Relaxed structures: R-3m CuAlO2(11-20) on P63/mmc MoSe2(0001)

2 cells of CuAlO2(11-20) on 6 of MoSe2(0001), with [2-201] along [11-20]; the film is strained by +1.5% and +1.1% in the plane and −0.6% along its normal. The learned potential PET-MAD placed the film on the substrate, for up to three pairs of terminations. DFT then relaxed up to 6 Å on each side of the interface, with the rest of the substrate held and the rest of the film rigid, and the same atoms of each slab alone.

The interface (26 Al, 26 Cu, 24 Mo, 52 O and 48 Se atoms), relaxed in r2SCAN+rVV10:
176
Lattice="-6.6199 0 0 1.655 -8.5995 0 0 0 56" pbc="T T F"
Se -3.305 -7.644 6.661
Se 0.005 -7.644 6.661
Se -4.96 -4.778 6.661
Se -1.65 -4.778 6.661
Se -3.305 -1.911 6.661
Se 0.005 -1.911 6.661
Mo -4.962 -6.689 8.315
Mo -1.652 -6.689 8.315
Mo -3.307 -3.823 8.315
Mo 0.003 -3.823 8.315
Mo -4.962 -0.956 8.315
Mo -1.652 -0.956 8.315
Se -3.308 -7.646 9.964
Se 0.002 -7.646 9.964
Se -4.962 -4.779 9.964
Se -1.653 -4.779 9.964
Se -3.307 -1.913 9.964
Se 0.002 -1.913 9.964
Se -4.965 -6.689 13.249
Se -1.655 -6.689 13.249
Se -3.31 -3.822 13.249
Se 0 -3.822 13.249
Se -4.965 -0.956 13.249
Se -1.655 -0.956 13.249
Mo -3.31 -7.644 14.908
Mo 0 -7.644 14.908
Mo -4.965 -4.777 14.908
Mo -1.655 -4.777 14.908
Mo -3.31 -1.911 14.908
Mo 0 -1.911 14.908
Se -4.965 -6.689 16.568
Se -1.655 -6.689 16.568
Se -3.31 -3.822 16.568
Se 0 -3.822 16.568
Se -4.965 -0.956 16.568
Se -1.655 -0.956 16.568
Se -3.31 -7.644 19.812
Se 0 -7.644 19.812
Se -4.965 -4.777 19.812
Se -1.655 -4.777 19.812
Se -3.31 -1.911 19.812
Se 0 -1.911 19.812
Mo -4.965 -6.689 21.471
Mo -1.655 -6.689 21.471
Mo -3.31 -3.822 21.471
Mo 0 -3.822 21.471
Mo -4.965 -0.956 21.471
Mo -1.655 -0.956 21.471
Se -3.31 -7.644 23.131
Se 0 -7.644 23.131
Se -4.965 -4.777 23.131
Se -1.655 -4.777 23.131
Se -3.31 -1.911 23.131
Se 0 -1.911 23.131
Se -5.069 -6.733 26.378
Se -1.74 -6.726 26.395
Se -3.376 -3.871 26.384
Se -0.081 -3.866 26.398
Se -5.043 -1.009 26.366
Se -1.733 -0.991 26.392
Mo -3.415 -7.698 28.018
Mo -5.032 -4.823 28.033
Mo -3.388 -1.96 28.036
Mo -0.071 -1.946 28.041
Mo -0.091 -7.688 28.058
Mo -1.74 -4.818 28.063
Se -1.79 -6.755 29.692
Se -5.05 -6.735 29.698
Se -3.388 -3.863 29.705
Se -0.046 -3.856 29.697
Se -5.036 -0.994 29.675
Se -1.736 -1.002 29.719
O -3.818 -8.314 32.386
Cu 1.09 -7.522 32.445
O -0.623 -6.752 32.449
O -1.406 -4.041 32.441
Cu -3.12 -3.263 32.442
O -4.833 -2.462 32.376
Al -2.227 -7.527 32.582
Al 0.198 -3.26 32.563
Al -1.016 -5.391 33.717
Al -5.156 -1.093 33.674
O -2.686 -6.282 33.823
O 0.654 -4.5 33.818
O -0.212 -1.984 33.805
O -3.478 -0.205 33.815
Cu -4.326 -5.391 33.874
Cu -1.845 -1.095 33.872
O -3.924 -8.48 35.192
Cu 1.05 -7.543 35.201
O -0.596 -6.606 35.216
O -1.44 -4.178 35.211
Cu -3.088 -3.241 35.197
Al 0.224 -3.24 35.246
O -4.734 -2.304 35.19
Al -2.261 -7.544 35.252
O -2.699 -6.336 36.629
Cu -4.33 -5.392 36.638
Al -1.019 -5.391 36.608
O 0.66 -4.447 36.628
O -0.212 -2.034 36.625
Al -5.157 -1.092 36.598
Cu -1.847 -1.093 36.634
O -3.481 -0.151 36.628
O -3.939 -8.494 38.03
Al -2.261 -7.542 38.03
Cu 1.05 -7.539 38.031
O -0.582 -6.589 38.03
O -1.457 -4.194 38.03
Cu -3.087 -3.24 38.031
Al 0.222 -3.243 38.03
O -4.72 -2.289 38.03
O -2.698 -6.344 39.439
Cu -4.329 -5.389 39.44
Al -1.02 -5.393 39.439
O 0.659 -4.439 39.439
O -0.216 -2.044 39.439
Al -5.157 -1.093 39.439
Cu -1.846 -1.09 39.44
O -3.478 -0.139 39.439
O -3.939 -8.494 40.849
Al -2.261 -7.542 40.848
Cu 1.05 -7.539 40.849
O -0.582 -6.589 40.848
O -1.457 -4.194 40.849
Cu -3.087 -3.24 40.849
Al 0.222 -3.243 40.848
O -4.72 -2.289 40.848
O -2.698 -6.344 42.258
Cu -4.329 -5.389 42.258
Al -1.02 -5.393 42.258
O 0.659 -4.439 42.257
O -0.216 -2.044 42.258
Al -5.157 -1.093 42.258
Cu -1.846 -1.09 42.258
O -3.478 -0.139 42.257
O -3.939 -8.494 43.667
Al -2.261 -7.542 43.667
Cu 1.05 -7.539 43.668
O -0.582 -6.589 43.667
O -1.457 -4.194 43.667
Cu -3.087 -3.24 43.668
Al 0.222 -3.243 43.667
O -4.72 -2.289 43.667
O -2.697 -6.335 45.066
Cu -4.33 -5.392 45.067
Al -1.021 -5.392 45.101
O 0.657 -4.45 45.067
O -0.215 -2.035 45.066
Al -5.159 -1.093 45.101
Cu -1.847 -1.092 45.067
O -3.48 -0.151 45.067
Al -2.263 -7.542 46.437
Al 0.219 -3.242 46.437
O -3.923 -8.476 46.504
Cu 1.049 -7.54 46.498
O -0.602 -6.609 46.505
O -1.44 -4.177 46.504
Cu -3.089 -3.24 46.498
O -4.74 -2.309 46.505
Cu -4.332 -5.394 47.831
Cu -1.85 -1.094 47.831
O -2.692 -6.273 47.88
O 0.647 -4.513 47.881
O -0.209 -1.973 47.88
O -3.49 -0.213 47.881
Al -1.022 -5.393 48.03
Al -5.159 -1.093 48.03
Al -2.263 -7.543 49.096
Al 0.22 -3.243 49.096
O -3.843 -8.314 49.334
Cu 1.048 -7.54 49.262
O -0.683 -6.772 49.336
O -1.361 -4.014 49.334
Cu -3.089 -3.24 49.262
O -4.821 -2.472 49.336

The strained slab of R-3m CuAlO2(11-20) alone (26 Al, 26 Cu and 52 O atoms), relaxed in r2SCAN+rVV10:
104
Lattice="-6.6199 0 0 1.655 -8.5995 0 0 0 30.24" pbc="T T F"
O -3.853 -8.316 6.636
O -0.698 -6.772 6.636
O -1.37 -4.016 6.636
O -4.835 -2.473 6.636
Cu 1.035 -7.544 6.722
Cu -3.102 -3.244 6.722
Al -2.275 -7.544 6.879
Al 0.207 -3.244 6.879
Al -1.033 -5.394 7.943
Al -5.171 -1.095 7.943
O -2.702 -6.278 8.096
O 0.635 -4.51 8.096
O -0.22 -1.978 8.096
O -3.502 -0.211 8.096
Cu -4.344 -5.394 8.155
Cu -1.861 -1.095 8.155
O -3.937 -8.48 9.464
Al -2.275 -7.544 9.53
Cu 1.035 -7.544 9.469
O -0.612 -6.609 9.464
O -1.454 -4.18 9.465
Cu -3.102 -3.244 9.469
Al 0.208 -3.244 9.53
O -4.749 -2.309 9.464
O -2.709 -6.336 10.901
Cu -4.342 -5.394 10.91
Al -1.033 -5.394 10.871
O 0.644 -4.452 10.9
O -0.227 -2.036 10.901
Al -5.171 -1.094 10.871
Cu -1.86 -1.094 10.91
O -3.494 -0.153 10.9
O -3.952 -8.496 12.302
Al -2.274 -7.545 12.302
Cu 1.037 -7.542 12.303
O -0.595 -6.591 12.302
O -1.47 -4.196 12.302
Cu -3.1 -3.242 12.303
Al 0.209 -3.245 12.302
O -4.732 -2.292 12.302
O -2.711 -6.346 13.712
Cu -4.341 -5.392 13.712
Al -1.032 -5.395 13.711
O 0.646 -4.441 13.711
O -0.228 -2.046 13.712
Al -5.17 -1.095 13.711
Cu -1.859 -1.092 13.712
O -3.491 -0.142 13.711
O -3.952 -8.496 15.121
Al -2.274 -7.545 15.121
Cu 1.037 -7.542 15.122
O -0.595 -6.591 15.121
O -1.47 -4.196 15.121
Cu -3.1 -3.242 15.122
Al 0.209 -3.245 15.121
O -4.732 -2.292 15.121
O -2.711 -6.346 16.53
Cu -4.341 -5.392 16.531
Al -1.032 -5.395 16.53
O 0.646 -4.441 16.53
O -0.228 -2.046 16.53
Al -5.17 -1.095 16.53
Cu -1.859 -1.092 16.531
O -3.491 -0.142 16.53
O -3.952 -8.496 17.939
Al -2.274 -7.545 17.939
Cu 1.037 -7.542 17.94
O -0.595 -6.591 17.939
O -1.47 -4.196 17.939
Cu -3.1 -3.242 17.94
Al 0.209 -3.245 17.939
O -4.732 -2.292 17.939
O -2.71 -6.337 19.339
Cu -4.342 -5.394 19.34
O 0.644 -4.453 19.34
O -0.227 -2.038 19.339
Cu -1.86 -1.094 19.34
O -3.493 -0.153 19.34
Al -1.034 -5.395 19.373
Al -5.171 -1.095 19.373
Al -2.276 -7.545 20.709
Al 0.207 -3.245 20.709
O -3.936 -8.479 20.776
Cu 1.036 -7.543 20.771
O -0.615 -6.611 20.778
O -1.453 -4.179 20.776
Cu -3.101 -3.243 20.771
O -4.752 -2.312 20.778
Cu -4.345 -5.396 22.103
Cu -1.863 -1.096 22.103
O -2.704 -6.276 22.152
O 0.635 -4.515 22.154
O -0.222 -1.976 22.152
O -3.503 -0.216 22.154
Al -1.035 -5.395 22.302
Al -5.172 -1.095 22.302
Al -2.275 -7.546 23.368
Al 0.207 -3.246 23.368
Cu 1.036 -7.542 23.534
Cu -3.102 -3.243 23.534
O -3.856 -8.316 23.606
O -0.696 -6.774 23.608
O -1.373 -4.016 23.606
O -4.833 -2.474 23.608
